Relaxed point defects in BaRb12Y13SbS25 (R3)

Each is one defect in a periodic cell, named by the atoms that it adds and removes. Nearby atoms may have rearranged, and its site needn't be the most stable one. Unless it was free, the lattice is the bulk crystal's, which may come from another functional.

One S vacancy (Ba2Rb24S49Sb2Y26), relaxed in r2SCAN:
103
Lattice="7.3767 12.7769 0 7.3767 -12.7769 0 0 17.0358 -15.2724" pbc="T T T"
Ba 7.374 4.26 -15.255
Rb 10.706 18.06 -15.27
Rb 2.916 20.036 -15.266
Rb 5.686 22.917 -15.268
Rb 8.513 25.789 -15.27
Rb 9.204 11.001 -15.183
Rb 4.933 12.079 -15.186
Rb 8 15.237 -15.185
S 7.928 6.538 -13.075
S 1.691 15.416 -13.068
S 12.503 16.382 -13.047
S 6.803 10.471 -12.899
S 2.8 11.436 -12.873
S 9.653 13.414 -12.895
S 5.688 14.415 -12.901
S 8.508 17.407 -12.875
S 4.625 18.362 -12.918
S 11.297 20.369 -12.92
S 7.362 21.289 -12.879
S 6.22 25.161 -12.913
S 10.82 9.474 -12.841
Y 6.804 1.941 -11.478
Y 9.693 4.908 -11.548
Y 5.652 5.927 -11.492
Y 8.5 8.823 -11.489
Y 7.381 12.767 -11.469
Y 3.405 13.758 -11.468
Y 10.219 15.726 -11.465
Y 4.546 9.832 -11.433
Y 11.341 11.793 -11.424
Y 6.25 16.693 -11.437
Y 9.082 19.664 -11.424
Y 5.117 20.626 -11.431
Y 7.93 23.588 -11.424
S 6.255 8.23 -10.021
S 9.068 11.104 -9.993
S 5.102 12.137 -9.996
S 1.156 13.082 -10.019
S 11.888 14.082 -10.02
S 7.965 15.057 -9.995
S 4.001 16.033 -10.04
S 10.753 18.014 -10.021
S 2.226 9.154 -9.868
S 13.077 10.125 -9.865
S 6.806 19.036 -9.866
Sb 7.425 4.301 -9.742
Rb 6.232 -0.176 -7.659
Rb 11.755 5.49 -7.685
Rb 4.108 7.471 -7.663
Rb 9.201 2.49 -7.554
Rb 4.956 3.576 -7.559
Ba 14.738 8.509 -7.615
Rb 10.699 9.556 -7.616
Rb 6.813 10.51 -7.64
Rb 2.91 11.512 -7.632
Rb 9.627 13.425 -7.641
Rb 5.689 14.402 -7.644
Rb 8.52 17.271 -7.636
Rb 7.993 6.741 -7.533
S 7.936 -1.984 -5.418
S 1.691 6.893 -5.419
S 12.494 7.864 -5.416
S 6.798 1.97 -5.266
S 9.646 4.906 -5.267
S 5.685 5.91 -5.266
S 4.611 9.842 -5.286
S 11.301 11.849 -5.283
S 7.378 12.778 -5.253
S 6.215 16.643 -5.295
S 10.823 0.967 -5.242
S 2.808 2.921 -5.244
S 8.503 8.895 -5.233
Y 6.799 -6.587 -3.852
Y 9.68 -3.595 -3.85
Y 5.65 -2.597 -3.846
Y 8.512 0.323 -3.832
Y 4.548 1.32 -3.799
Y 11.339 3.28 -3.804
Y 7.376 4.26 -3.834
Y 3.401 5.244 -3.833
Y 10.216 7.211 -3.827
Y 6.242 8.183 -3.795
Y 9.084 11.152 -3.788
Y 5.112 12.114 -3.794
Y 7.934 15.073 -3.798
S 10.228 -1.279 -2.385
S 6.251 -0.285 -2.39
S 9.068 2.609 -2.361
S 5.103 3.623 -2.358
S 1.156 4.559 -2.387
S 11.874 5.554 -2.392
S 7.959 6.547 -2.356
S 4.003 7.507 -2.388
S 10.747 9.498 -2.382
S 2.231 0.643 -2.234
S 13.085 1.616 -2.242
S 6.811 10.527 -2.235
Sb 7.378 -4.262 -2.097
Rb 6.224 -8.691 -0.034
Rb 11.788 -3.038 -0.023
Rb 4.119 -1.052 -0.031
Rb 6.821 1.988 -0.005
Rb 9.62 4.907 -0.002
